Relaxed structures: P-1 Ca2V2O7(101) on P21/c TaON(100)

1 cell of Ca2V2O7(101) on 2 of TaON(100), with [10-1] along [011]; the film is strained by +4.6% and −0.2% in the plane and −0.8% along its normal. The learned potential PET-MAD placed the film on the substrate, for up to three pairs of terminations. DFT then relaxed up to 6 Å on each side of the interface, with the rest of the substrate held and the rest of the film rigid, and the same atoms of each slab alone.

The interface (16 Ca, 32 N, 88 O, 32 Ta and 16 V atoms), relaxed in r2SCAN+rVV10:
184
Lattice="5.0313 5.1739 0 -5.0313 5.1739 0 0 0 57.6" pbc="T T F"
O 1.349 2.797 6.98
O -3.862 5.383 6.981
O 1.169 5.383 6.981
O 1.348 7.971 6.98
Ta 0.358 3.987 8.126
Ta -2.874 6.575 8.123
Ta 2.157 6.575 8.123
Ta 0.358 9.161 8.126
N -1.252 2.757 8.716
N -1.264 5.346 8.713
N 3.767 5.346 8.713
N -1.252 7.931 8.716
N 1.22 2.645 9.469
N -3.737 5.233 9.467
N 1.295 5.233 9.467
N 1.22 7.819 9.469
Ta -0.277 1.399 10.082
Ta -2.238 3.986 10.081
Ta 2.793 3.986 10.081
Ta -0.277 6.573 10.082
O -1.636 2.288 11.208
O -0.88 4.875 11.207
O 4.152 4.875 11.207
O -1.636 7.462 11.208
O 0.858 1.373 11.861
O -3.372 3.96 11.86
O 1.659 3.96 11.86
O 0.857 6.547 11.861
Ta 0.225 4.829 12.965
Ta -2.74 7.416 12.965
Ta 2.291 7.416 12.965
Ta 0.225 10.003 12.965
N -1.226 3.582 13.696
N -1.29 6.169 13.696
N 3.742 6.169 13.696
N -1.226 8.756 13.696
N 1.226 3.473 14.255
N -3.742 6.06 14.255
N 1.29 6.06 14.255
N 1.226 8.647 14.255
Ta -0.225 2.226 14.987
Ta -2.291 4.813 14.987
Ta 2.74 4.813 14.987
Ta -0.225 7.4 14.987
O -1.652 3.083 16.111
O -0.864 5.67 16.111
O 4.168 5.67 16.111
O -1.652 8.257 16.111
O 0.864 2.208 16.729
O -3.379 4.795 16.729
O 1.652 4.795 16.729
O 0.864 7.382 16.729
Ta 0.225 0.478 17.853
Ta -2.74 3.065 17.853
Ta 2.291 3.065 17.853
Ta 0.225 5.652 17.853
N -1.29 1.818 18.584
N -1.226 4.405 18.584
N 3.805 4.405 18.584
N -1.29 6.992 18.584
N 1.29 1.709 19.143
N -3.805 4.296 19.143
N 1.226 4.296 19.143
N 1.29 6.883 19.143
Ta -0.225 3.049 19.875
Ta -2.291 5.636 19.875
Ta 2.74 5.636 19.875
Ta -0.225 8.223 19.875
O -0.859 1.321 20.987
O -1.654 3.902 20.997
O 3.369 3.906 20.982
O -0.851 6.487 20.989
O 0.867 3.02 21.622
O -3.369 5.616 21.633
O 1.635 5.605 21.613
O 0.886 8.195 21.637
Ta 0.245 1.306 22.733
Ta 2.231 3.901 22.744
Ta -2.749 3.877 22.759
Ta 0.265 6.468 22.752
N 3.799 5.226 23.345
N -1.262 2.653 23.428
N -1.205 5.221 23.423
N -1.301 7.817 23.356
N 1.262 2.55 24.114
N -3.822 5.13 24.067
N 1.237 5.135 24.077
N 1.288 7.711 24.125
Ta -2.229 6.504 24.646
Ta 2.876 6.498 24.715
Ta -0.34 9.078 24.672
Ta -0.315 3.928 24.875
O -1.699 4.982 25.837
O 3.667 4.978 25.821
O -1.076 7.512 25.849
O -1.181 2.406 25.918
O 0.735 4.289 26.654
Ca -1.014 6.003 27.696
O 1.899 1.97 28.002
V 1.619 3.645 28.032
O 2.974 4.452 28.418
O 0.247 7.204 29.042
O -2.092 4.443 29.127
O 0.654 4.115 29.512
O -0.995 1.914 29.855
Ca -3.84 5.849 29.854
V -0.973 3.583 30.062
Ca 2.699 5.356 30.638
V -0.221 7.649 30.567
O -0.148 9.338 30.708
O -1.883 7.149 30.881
O 0.931 6.843 31.623
O -1.223 3.993 31.682
O -3.838 6.167 32.099
O 1.946 3.957 32.328
V 2.286 2.352 32.696
O 3.586 6.312 32.685
Ca -2.886 3.076 33.075
Ca 0.107 5.247 33.177
V -0.025 0.857 33.508
O -1.315 7.22 33.514
O 0.337 9.605 33.87
O 1.058 2.224 34.093
O -1.576 4.312 34.569
O 1.299 6.668 34.661
O -0.942 1.283 35.3
Ca -0.485 8.167 35.514
O 2.44 4.264 35.583
V 2.482 5.944 35.732
V -2.008 4.752 36.164
O -1.964 6.432 36.313
Ca 0.955 2.529 36.379
O -3.618 4.245 36.594
O -0.826 4.026 37.236
O 2.05 6.384 37.328
O -0.587 8.477 37.798
O 0.148 1.097 38.028
O 1.786 3.473 38.38
V -4.532 4.667 38.384
Ca 0.369 5.445 38.721
Ca -1.681 2.422 38.874
O -3.102 4.396 39.211
V -1.813 8.38 39.205
O -1.45 6.78 39.567
O 4.302 4.573 39.79
O 1.668 6.661 40.266
O -0.489 3.843 40.358
O 2.302 3.632 40.997
Ca -2.273 5.342 41.211
O 0.652 1.439 41.28
V 0.694 3.119 41.429
V 1.236 7.101 41.861
O 1.28 8.781 42.01
Ca 4.199 4.878 42.076
O -0.374 6.594 42.291
O 2.418 6.375 42.933
O 0.262 3.559 43.025
O -2.374 5.652 43.495
O -1.639 8.62 43.724
O -0.001 0.648 44.077
V -1.289 7.016 44.081
Ca -1.419 2.62 44.418
Ca 1.563 4.771 44.571
V -3.603 5.506 44.883
O 0.13 6.734 44.907
O -3.293 3.892 45.209
O -2.498 6.868 45.493
O -0.086 3.871 45.901
O 2.789 6.197 46.047
O 0.575 0.669 46.699
Ca 0.973 7.719 46.981
O -1.209 8.891 47
V 3.948 5.405 47.099
V -0.408 4.288 47.503
O -0.35 5.948 47.724
Ca -2.584 7.119 47.748
O -2.096 3.863 47.877
O 0.696 3.416 48.476
O 3.584 5.91 48.642
O 0.793 8.436 49.306
V -2.901 4.191 49.511
O -3.308 5.88 49.666
Ca -0.253 1.99 49.952
O -1.823 3.539 50.618

The strained slab of P-1 Ca2V2O7(101) alone (16 Ca, 56 O and 16 V atoms), relaxed in r2SCAN+rVV10:
88
Lattice="5.0313 5.1739 0 -5.0313 5.1739 0 0 0 38.4" pbc="T T F"
O 0.498 4.343 7.389
Ca -1.098 5.881 7.986
O -3.067 7.163 8.331
V 1.574 3.68 8.495
O 2.917 4.596 8.706
O 0.092 7.096 9.345
O -1.993 4.475 9.514
O 0.78 3.975 10.138
Ca -3.778 5.916 10.245
O -0.998 1.915 10.268
V -0.92 3.575 10.502
V -0.24 7.625 10.89
Ca 2.74 5.312 11.024
O -0.099 9.315 10.978
O -1.9 7.2 11.295
O 0.916 6.836 11.949
O -1.243 3.985 12.105
O -3.849 6.181 12.492
O 1.978 3.986 12.791
V 2.288 2.368 13.106
O 3.585 6.307 13.083
Ca -2.902 3.062 13.462
Ca 0.107 5.246 13.574
V -0.025 0.856 13.905
O -1.314 7.219 13.911
O 0.338 9.604 14.268
O 1.059 2.223 14.49
O -1.575 4.311 14.966
O 1.299 6.667 15.058
O -0.942 1.282 15.697
Ca -0.485 8.166 15.911
O 2.441 4.263 15.98
V 2.483 5.943 16.129
V -2.007 4.751 16.561
O -1.963 6.431 16.71
Ca 0.956 2.527 16.776
O -3.618 4.244 16.991
O -0.826 4.025 17.633
O 2.051 6.383 17.725
O -0.586 8.476 18.195
O 0.149 1.096 18.424
O 1.787 3.472 18.777
V -4.532 4.666 18.781
Ca 0.37 5.444 19.118
Ca -1.68 2.421 19.271
O -3.102 4.394 19.607
V -1.812 8.379 19.602
O -1.449 6.779 19.964
O 4.303 4.572 20.187
O 1.669 6.66 20.663
O -0.488 3.842 20.755
O 2.302 3.631 21.394
Ca -2.272 5.341 21.608
O 0.653 1.438 21.677
V 0.695 3.118 21.826
V 1.237 7.1 22.258
O 1.28 8.78 22.407
Ca 4.2 4.877 22.473
O -0.374 6.593 22.688
O 2.418 6.374 23.33
O 0.263 3.558 23.422
O -2.374 5.651 23.892
O -1.639 8.619 24.121
O 0 0.647 24.474
V -1.288 7.015 24.478
Ca -1.418 2.619 24.815
Ca 1.564 4.77 24.968
V -3.602 5.505 25.28
O 0.131 6.733 25.304
O -3.292 3.891 25.606
O -2.497 6.867 25.89
O -0.086 3.87 26.298
O 2.789 6.196 26.444
O 0.576 0.668 27.096
Ca 0.974 7.718 27.378
O -1.209 8.89 27.397
V 3.948 5.404 27.496
V -0.408 4.287 27.899
O -0.35 5.947 28.121
Ca -2.583 7.118 28.145
O -2.095 3.862 28.274
O 0.696 3.415 28.873
O 3.585 5.909 29.038
O 0.794 8.435 29.703
V -2.9 4.19 29.908
O -3.307 5.879 30.063
Ca -0.252 1.989 30.349
O -1.822 3.538 31.015
